Relaxed structures from a DFT study of AlMe2Cl adsorbed on bare Ru(10-10)

They can include metastable forms and reference structures, such as a clean host or a free molecule. Learned potentials proposed many of the starting structures, and made any amorphous part.

A slab (AlC2ClH6Ru64), relaxed in r2SCAN+rVV10 with the first 32 atoms held:
74
Lattice="10.788 0 0 -5.394 8.5036 0 0 0 29" pbc="T T F"
Ru 0 1.063 5
Ru 2.697 1.063 5
Ru 5.394 1.063 5
Ru 8.091 1.063 5
Ru -2.697 5.315 5
Ru 0 5.315 5
Ru 2.697 5.315 5
Ru 5.394 5.315 5
Ru -1.349 3.189 5.779
Ru 1.349 3.189 5.779
Ru 4.045 3.189 5.779
Ru 6.743 3.189 5.779
Ru -4.045 7.441 5.779
Ru -1.349 7.441 5.779
Ru 1.349 7.441 5.779
Ru 4.045 7.441 5.779
Ru 1.349 1.063 7.336
Ru 4.045 1.063 7.336
Ru 6.743 1.063 7.336
Ru 9.44 1.063 7.336
Ru -1.349 5.315 7.336
Ru 1.349 5.315 7.336
Ru 4.045 5.315 7.336
Ru 6.743 5.315 7.336
Ru 0 3.189 8.114
Ru 2.697 3.189 8.114
Ru 5.394 3.189 8.114
Ru 8.091 3.189 8.114
Ru -2.697 7.441 8.114
Ru 0 7.441 8.114
Ru 2.697 7.441 8.114
Ru 5.394 7.441 8.114
Ru 0.004 1.064 9.708
Ru 2.694 1.066 9.712
Ru 5.391 1.066 9.704
Ru 8.092 1.068 9.705
Ru -2.702 5.315 9.714
Ru 0.001 5.314 9.712
Ru 2.687 5.31 9.687
Ru 5.399 5.309 9.685
Ru -1.344 3.187 10.494
Ru 1.351 3.188 10.488
Ru 4.035 3.191 10.478
Ru 6.741 3.187 10.47
Ru -4.047 7.443 10.479
Ru -1.353 7.448 10.478
Ru 1.349 7.441 10.477
Ru 4.052 7.444 10.472
Ru 4.036 5.33 11.936
Ru 1.342 1.048 12.022
Ru 9.443 1.044 12.02
Ru 4.058 1.091 12.02
Ru 6.751 1.051 12.012
Ru -1.347 5.322 12.018
Ru 1.332 5.316 12.008
Ru 6.755 5.321 11.992
Ru -0.015 3.179 12.69
Ru 8.104 3.193 12.677
Ru -0.008 7.445 12.686
Ru 2.675 7.441 12.693
Ru -2.674 7.454 12.695
Ru 2.671 3.188 12.778
Ru 5.444 3.179 12.765
Ru 5.391 7.422 12.764
Al 4.232 4.725 14.334
H 1.993 3.092 14.727
C 5.901 3.357 14.927
H 6.981 3.548 14.977
C 2.67 3.843 15.224
Cl 4.879 6.726 15.167
H 5.691 2.338 15.256
H 1.979 4.612 15.578
H 5.531 3.998 15.758
H 3.065 3.267 16.067

A slab (AlC2ClH6Ru64), relaxed in r2SCAN+rVV10 with the first 32 atoms held:
74
Lattice="10.788 0 0 -5.394 8.5036 0 0 0 29" pbc="T T F"
Ru 0 1.063 5
Ru 2.697 1.063 5
Ru 5.394 1.063 5
Ru 8.091 1.063 5
Ru -2.697 5.315 5
Ru 0 5.315 5
Ru 2.697 5.315 5
Ru 5.394 5.315 5
Ru -1.349 3.189 5.779
Ru 1.349 3.189 5.779
Ru 4.045 3.189 5.779
Ru 6.743 3.189 5.779
Ru -4.045 7.441 5.779
Ru -1.349 7.441 5.779
Ru 1.349 7.441 5.779
Ru 4.045 7.441 5.779
Ru 1.349 1.063 7.336
Ru 4.045 1.063 7.336
Ru 6.743 1.063 7.336
Ru 9.44 1.063 7.336
Ru -1.349 5.315 7.336
Ru 1.349 5.315 7.336
Ru 4.045 5.315 7.336
Ru 6.743 5.315 7.336
Ru 0 3.189 8.114
Ru 2.697 3.189 8.114
Ru 5.394 3.189 8.114
Ru 8.091 3.189 8.114
Ru -2.697 7.441 8.114
Ru 0 7.441 8.114
Ru 2.697 7.441 8.114
Ru 5.394 7.441 8.114
Ru 0.003 1.064 9.708
Ru 2.694 1.066 9.712
Ru 5.391 1.066 9.704
Ru 8.093 1.068 9.705
Ru -2.701 5.315 9.714
Ru 0.001 5.314 9.712
Ru 2.687 5.31 9.687
Ru 5.399 5.309 9.685
Ru -1.344 3.187 10.494
Ru 1.351 3.188 10.488
Ru 4.035 3.192 10.478
Ru 6.741 3.187 10.47
Ru -4.047 7.443 10.479
Ru -1.353 7.448 10.478
Ru 1.349 7.441 10.476
Ru 4.052 7.444 10.472
Ru 4.036 5.331 11.937
Ru 1.342 1.049 12.022
Ru 9.443 1.044 12.02
Ru 4.058 1.091 12.02
Ru 6.751 1.051 12.012
Ru -1.347 5.322 12.018
Ru 1.331 5.316 12.008
Ru 6.755 5.321 11.991
Ru -0.015 3.179 12.691
Ru 8.104 3.192 12.677
Ru -0.008 7.445 12.686
Ru 2.674 7.441 12.693
Ru -2.675 7.454 12.695
Ru 2.671 3.189 12.777
Ru 5.444 3.178 12.763
Ru 5.391 7.423 12.764
Al 4.239 4.726 14.334
H 2.006 3.092 14.738
C 5.906 3.361 14.927
H 6.988 3.547 14.971
C 2.678 3.85 15.231
Cl 4.886 6.726 15.168
H 5.694 2.343 15.258
H 1.984 4.617 15.579
H 5.544 4.005 15.759
H 3.074 3.281 16.079

A slab (AlC2ClH6Ru64), relaxed in r2SCAN+rVV10 with the first 32 atoms held:
74
Lattice="10.788 0 0 -5.394 8.5036 0 0 0 29" pbc="T T F"
Ru 0 1.063 5
Ru 2.697 1.063 5
Ru 5.394 1.063 5
Ru 8.091 1.063 5
Ru -2.697 5.315 5
Ru 0 5.315 5
Ru 2.697 5.315 5
Ru 5.394 5.315 5
Ru -1.349 3.189 5.779
Ru 1.349 3.189 5.779
Ru 4.045 3.189 5.779
Ru 6.743 3.189 5.779
Ru -4.045 7.441 5.779
Ru -1.349 7.441 5.779
Ru 1.349 7.441 5.779
Ru 4.045 7.441 5.779
Ru 1.349 1.063 7.336
Ru 4.045 1.063 7.336
Ru 6.743 1.063 7.336
Ru 9.44 1.063 7.336
Ru -1.349 5.315 7.336
Ru 1.349 5.315 7.336
Ru 4.045 5.315 7.336
Ru 6.743 5.315 7.336
Ru 0 3.189 8.114
Ru 2.697 3.189 8.114
Ru 5.394 3.189 8.114
Ru 8.091 3.189 8.114
Ru -2.697 7.441 8.114
Ru 0 7.441 8.114
Ru 2.697 7.441 8.114
Ru 5.394 7.441 8.114
Ru 0.003 1.062 9.713
Ru 2.692 1.062 9.711
Ru 5.393 1.059 9.703
Ru 8.095 1.05 9.707
Ru -2.713 5.322 9.671
Ru 0.004 5.321 9.687
Ru 2.693 5.323 9.712
Ru 5.39 5.315 9.719
Ru -1.364 7.441 10.446
Ru -1.349 3.185 10.475
Ru 1.35 3.186 10.486
Ru 4.035 3.179 10.481
Ru 6.744 3.189 10.465
Ru -4.046 7.441 10.493
Ru 1.338 7.441 10.491
Ru 4.061 7.446 10.488
Ru -1.391 5.32 11.905
Ru 4.075 1.016 12.019
Ru 1.356 1.052 12.028
Ru 6.75 1.1 12.003
Ru 9.453 1.078 12.02
Ru 1.368 5.3 12.009
Ru 4.034 5.319 12.019
Ru 6.731 5.321 12.006
Ru 2.718 3.168 12.685
Ru 5.39 3.193 12.674
Ru 8.073 3.183 12.689
Ru 5.392 7.446 12.709
Ru 2.682 7.452 12.713
Ru -0.003 3.235 12.754
Ru 0.085 7.428 12.78
Ru -2.7 7.454 12.795
Al -0.821 5.466 14.235
C 1.253 7.543 14.604
H 2.373 7.816 14.594
H 0.248 3.016 14.817
H 0.83 8.434 15.078
Cl -2.425 6.732 15.219
C -0.061 3.98 15.311
H 1.235 6.704 15.305
H 0.847 4.297 15.832
H -0.806 3.655 16.043

A slab (AlC2ClH6Ru64), relaxed in r2SCAN+rVV10 with the first 32 atoms held:
74
Lattice="10.788 0 0 -5.394 8.5036 0 0 0 29" pbc="T T F"
Ru 0 1.063 5
Ru 2.697 1.063 5
Ru 5.394 1.063 5
Ru 8.091 1.063 5
Ru -2.697 5.315 5
Ru 0 5.315 5
Ru 2.697 5.315 5
Ru 5.394 5.315 5
Ru -1.349 3.189 5.779
Ru 1.349 3.189 5.779
Ru 4.045 3.189 5.779
Ru 6.743 3.189 5.779
Ru -4.045 7.441 5.779
Ru -1.349 7.441 5.779
Ru 1.349 7.441 5.779
Ru 4.045 7.441 5.779
Ru 1.349 1.063 7.336
Ru 4.045 1.063 7.336
Ru 6.743 1.063 7.336
Ru 9.44 1.063 7.336
Ru -1.349 5.315 7.336
Ru 1.349 5.315 7.336
Ru 4.045 5.315 7.336
Ru 6.743 5.315 7.336
Ru 0 3.189 8.114
Ru 2.697 3.189 8.114
Ru 5.394 3.189 8.114
Ru 8.091 3.189 8.114
Ru -2.697 7.441 8.114
Ru 0 7.441 8.114
Ru 2.697 7.441 8.114
Ru 5.394 7.441 8.114
Ru -0.007 1.062 9.695
Ru 2.694 1.06 9.705
Ru 5.392 1.065 9.685
Ru 8.09 1.063 9.716
Ru -2.697 5.304 9.707
Ru -0.006 5.323 9.704
Ru 2.694 5.328 9.704
Ru 5.389 5.307 9.699
Ru 4.026 3.189 10.424
Ru -1.343 3.191 10.478
Ru 1.339 3.184 10.48
Ru 6.729 3.194 10.486
Ru -4.055 7.445 10.481
Ru -1.352 7.448 10.468
Ru 1.346 7.436 10.485
Ru 4.052 7.434 10.469
Ru 1.311 1.065 12.02
Ru 4.104 1.081 11.991
Ru 6.745 1.062 11.984
Ru 9.438 1.05 12.014
Ru -1.341 5.331 12.009
Ru 1.349 5.297 11.996
Ru 4.056 5.294 12.008
Ru 6.743 5.331 12.006
Ru 0.016 3.193 12.695
Ru 2.684 3.21 12.697
Ru 8.067 3.186 12.71
Ru -2.718 7.425 12.698
Ru 2.685 7.436 12.736
Ru 5.415 7.434 12.698
Ru 5.456 3.195 12.784
Ru 0.016 7.435 12.756
Al 2.754 1.068 14.195
C 6.606 3.076 14.566
H 7.743 3.135 14.666
Cl 1.355 7.539 14.744
H 6.349 2.136 15.059
H 6.26 3.941 15.138
C 2.861 1.061 16.147
H 3.591 0.321 16.485
H 3.16 2.039 16.53
H 1.893 0.806 16.586

A slab (AlC2ClH6Ru64), relaxed in rev-vdW-DF2 with the first 32 atoms held:
74
Lattice="10.8452 0 0 -5.4226 8.5487 0 0 0 29.1537" pbc="T T F"
Ru 0 1.069 5.027
Ru 2.711 1.069 5.027
Ru 5.423 1.069 5.027
Ru 8.134 1.069 5.027
Ru -2.711 5.343 5.027
Ru 0 5.343 5.027
Ru 2.711 5.343 5.027
Ru 5.423 5.343 5.027
Ru -1.356 3.206 5.81
Ru 1.356 3.206 5.81
Ru 4.066 3.206 5.81
Ru 6.779 3.206 5.81
Ru -4.066 7.48 5.81
Ru -1.356 7.48 5.81
Ru 1.356 7.48 5.81
Ru 4.066 7.48 5.81
Ru 1.356 1.069 7.375
Ru 4.066 1.069 7.375
Ru 6.779 1.069 7.375
Ru 9.49 1.069 7.375
Ru -1.356 5.343 7.375
Ru 1.356 5.343 7.375
Ru 4.066 5.343 7.375
Ru 6.779 5.343 7.375
Ru 0 3.206 8.157
Ru 2.711 3.206 8.157
Ru 5.423 3.206 8.157
Ru 8.134 3.206 8.157
Ru -2.711 7.48 8.157
Ru 0 7.48 8.157
Ru 2.711 7.48 8.157
Ru 5.423 7.48 8.157
Ru 2.703 5.339 9.735
Ru 5.426 5.338 9.733
Ru 0.004 1.07 9.754
Ru 2.709 1.071 9.759
Ru 5.419 1.071 9.751
Ru 8.136 1.073 9.752
Ru -2.716 5.343 9.76
Ru 0 5.342 9.757
Ru -1.352 3.203 10.545
Ru 1.359 3.205 10.54
Ru 4.056 3.208 10.531
Ru 6.775 3.204 10.522
Ru -4.07 7.482 10.53
Ru -1.361 7.486 10.527
Ru 1.358 7.48 10.525
Ru 4.074 7.484 10.523
Ru 4.058 5.36 11.998
Ru 9.493 1.049 12.079
Ru 1.35 1.055 12.081
Ru 4.081 1.093 12.079
Ru 6.787 1.055 12.07
Ru 1.339 5.344 12.068
Ru 6.792 5.35 12.052
Ru -1.353 5.35 12.077
Ru 8.146 3.209 12.743
Ru -0.015 3.195 12.756
Ru 2.685 3.208 12.838
Ru 5.471 3.197 12.823
Ru -2.687 7.493 12.761
Ru -0.005 7.484 12.752
Ru 2.687 7.48 12.759
Ru 5.423 7.462 12.831
Al 4.277 4.761 14.404
H 2.053 3.127 14.828
C 5.97 3.341 14.979
H 7.07 3.477 15.008
Cl 4.986 6.758 15.238
H 5.717 2.33 15.329
C 2.729 3.885 15.332
H 2.033 4.659 15.686
H 5.649 4.025 15.804
H 3.133 3.31 16.182

A slab (AlC2ClH6Ru64), relaxed in vdW-DF2 with the first 32 atoms held:
74
Lattice="11.1785 0 0 -5.5893 8.8114 0 0 0 30.0498" pbc="T T F"
Ru 0 1.101 5.181
Ru 2.795 1.101 5.181
Ru 5.589 1.101 5.181
Ru 8.384 1.101 5.181
Ru -2.795 5.507 5.181
Ru 0 5.507 5.181
Ru 2.795 5.507 5.181
Ru 5.589 5.507 5.181
Ru -1.398 3.304 5.988
Ru 1.398 3.304 5.988
Ru 4.191 3.304 5.988
Ru 6.987 3.304 5.988
Ru -4.191 7.71 5.988
Ru -1.398 7.71 5.988
Ru 1.398 7.71 5.988
Ru 4.191 7.71 5.988
Ru 1.398 1.101 7.602
Ru 4.191 1.101 7.602
Ru 6.987 1.101 7.602
Ru 9.782 1.101 7.602
Ru -1.398 5.507 7.602
Ru 1.398 5.507 7.602
Ru 4.191 5.507 7.602
Ru 6.987 5.507 7.602
Ru 0 3.304 8.408
Ru 2.795 3.304 8.408
Ru 5.589 3.304 8.408
Ru 8.384 3.304 8.408
Ru -2.795 7.71 8.408
Ru 0 7.71 8.408
Ru 2.795 7.71 8.408
Ru 5.589 7.71 8.408
Ru 5.587 1.114 10.048
Ru 2.788 5.508 10.039
Ru 5.591 5.501 10.032
Ru -0.004 1.103 10.05
Ru 2.792 1.101 10.055
Ru 8.385 1.107 10.056
Ru -2.798 5.502 10.064
Ru -0.001 5.509 10.064
Ru 1.388 3.301 10.846
Ru 4.176 3.31 10.816
Ru -4.196 7.71 10.847
Ru 1.398 7.707 10.847
Ru -1.392 3.296 10.863
Ru 6.979 3.302 10.85
Ru -1.402 7.72 10.855
Ru 4.2 7.7 10.852
Ru 1.389 1.084 12.449
Ru 6.978 1.08 12.442
Ru 9.795 1.083 12.447
Ru 4.183 5.5 12.419
Ru 7.003 5.515 12.426
Ru 4.235 1.156 12.459
Ru -1.392 5.5 12.457
Ru 1.388 5.498 12.458
Ru 0.028 3.306 13.148
Ru -2.764 7.72 13.133
Ru -0.005 7.711 13.135
Ru 2.762 7.72 13.142
Ru 2.778 3.258 13.162
Ru 8.364 3.288 13.155
Ru 5.599 7.718 13.213
Ru 5.654 3.346 13.311
Al 4.194 5.052 14.925
H 7.939 3.037 15.164
C 6.832 3.262 15.183
Cl 5.449 6.958 15.629
H 6.406 2.398 15.699
H 6.755 4.16 15.796
H 2.73 3.603 16.508
C 3.331 4.508 16.622
H 2.68 5.31 16.982
H 4.091 4.322 17.388

A slab (AlC2ClH6Ru64), relaxed in rev-vdW-DF2 with the first 32 atoms held:
74
Lattice="10.8452 0 0 -5.4226 8.5487 0 0 0 29.1537" pbc="T T F"
Ru 0 1.069 5.027
Ru 2.711 1.069 5.027
Ru 5.423 1.069 5.027
Ru 8.134 1.069 5.027
Ru -2.711 5.343 5.027
Ru 0 5.343 5.027
Ru 2.711 5.343 5.027
Ru 5.423 5.343 5.027
Ru -1.356 3.206 5.81
Ru 1.356 3.206 5.81
Ru 4.066 3.206 5.81
Ru 6.779 3.206 5.81
Ru -4.066 7.48 5.81
Ru -1.356 7.48 5.81
Ru 1.356 7.48 5.81
Ru 4.066 7.48 5.81
Ru 1.356 1.069 7.375
Ru 4.066 1.069 7.375
Ru 6.779 1.069 7.375
Ru 9.49 1.069 7.375
Ru -1.356 5.343 7.375
Ru 1.356 5.343 7.375
Ru 4.066 5.343 7.375
Ru 6.779 5.343 7.375
Ru 0 3.206 8.157
Ru 2.711 3.206 8.157
Ru 5.423 3.206 8.157
Ru 8.134 3.206 8.157
Ru -2.711 7.48 8.157
Ru 0 7.48 8.157
Ru 2.711 7.48 8.157
Ru 5.423 7.48 8.157
Ru -0.006 1.068 9.743
Ru 5.421 1.07 9.734
Ru 5.418 5.336 9.746
Ru 2.709 1.065 9.752
Ru 8.133 1.069 9.762
Ru -2.711 5.334 9.754
Ru -0.005 5.35 9.751
Ru 2.708 5.355 9.751
Ru -1.351 3.207 10.53
Ru 1.347 3.201 10.529
Ru 4.05 3.207 10.478
Ru 6.766 3.211 10.537
Ru -4.076 7.484 10.53
Ru -1.357 7.486 10.52
Ru 1.353 7.475 10.537
Ru 4.073 7.474 10.521
Ru 6.78 1.069 12.042
Ru 1.319 1.071 12.077
Ru 4.122 1.086 12.054
Ru 9.489 1.057 12.074
Ru 1.358 5.324 12.055
Ru 4.077 5.324 12.068
Ru -1.349 5.357 12.068
Ru 6.779 5.36 12.064
Ru 0.017 3.211 12.761
Ru 2.701 3.223 12.76
Ru 5.484 3.212 12.843
Ru 8.109 3.203 12.774
Ru -2.73 7.468 12.761
Ru 0.015 7.475 12.818
Ru 2.7 7.477 12.801
Ru 5.444 7.474 12.764
Al 2.75 1.072 14.27
C 6.644 3.095 14.634
H 7.787 3.162 14.741
Cl 1.362 7.574 14.809
H 6.387 2.146 15.128
H 6.287 3.965 15.208
C 2.871 1.059 16.232
H 3.867 0.701 16.535
H 2.72 2.066 16.647
H 2.118 0.384 16.665

A slab (AlC2ClH6Ru64), relaxed in vdW-DF2 with the first 32 atoms held:
74
Lattice="11.1785 0 0 -5.5893 8.8114 0 0 0 30.0498" pbc="T T F"
Ru 0 1.101 5.181
Ru 2.795 1.101 5.181
Ru 5.589 1.101 5.181
Ru 8.384 1.101 5.181
Ru -2.795 5.507 5.181
Ru 0 5.507 5.181
Ru 2.795 5.507 5.181
Ru 5.589 5.507 5.181
Ru -1.398 3.304 5.988
Ru 1.398 3.304 5.988
Ru 4.191 3.304 5.988
Ru 6.987 3.304 5.988
Ru -4.191 7.71 5.988
Ru -1.398 7.71 5.988
Ru 1.398 7.71 5.988
Ru 4.191 7.71 5.988
Ru 1.398 1.101 7.602
Ru 4.191 1.101 7.602
Ru 6.987 1.101 7.602
Ru 9.782 1.101 7.602
Ru -1.398 5.507 7.602
Ru 1.398 5.507 7.602
Ru 4.191 5.507 7.602
Ru 6.987 5.507 7.602
Ru 0 3.304 8.408
Ru 2.795 3.304 8.408
Ru 5.589 3.304 8.408
Ru 8.384 3.304 8.408
Ru -2.795 7.71 8.408
Ru 0 7.71 8.408
Ru 2.795 7.71 8.408
Ru 5.589 7.71 8.408
Ru -0.009 1.101 10.04
Ru 5.587 1.104 10.029
Ru 5.584 5.5 10.046
Ru 2.792 1.096 10.055
Ru 8.382 1.1 10.066
Ru -2.794 5.5 10.056
Ru -0.006 5.513 10.053
Ru 2.791 5.52 10.052
Ru 4.173 3.303 10.792
Ru -1.395 7.721 10.85
Ru 4.196 7.701 10.849
Ru -1.398 3.306 10.864
Ru 1.389 3.295 10.85
Ru 6.969 3.311 10.861
Ru -4.204 7.718 10.853
Ru 1.394 7.705 10.859
Ru 4.262 1.127 12.439
Ru 6.987 1.105 12.414
Ru -1.387 5.531 12.446
Ru 1.405 5.483 12.428
Ru 4.205 5.476 12.446
Ru 6.992 5.526 12.442
Ru 1.348 1.103 12.467
Ru 9.787 1.084 12.454
Ru 0.019 3.316 13.149
Ru 2.785 3.314 13.154
Ru 8.369 3.303 13.152
Ru -2.816 7.705 13.155
Ru 0.014 7.696 13.211
Ru 2.788 7.711 13.194
Ru 5.609 7.695 13.153
Ru 5.658 3.318 13.257
Al 2.84 1.103 14.663
C 6.718 3.222 15.156
H 7.834 3.272 15.247
Cl 1.398 7.792 15.291
H 6.424 2.287 15.635
H 6.343 4.092 15.7
C 2.975 1.097 16.638
H 3.919 0.632 16.939
H 2.946 2.112 17.04
H 2.156 0.525 17.083
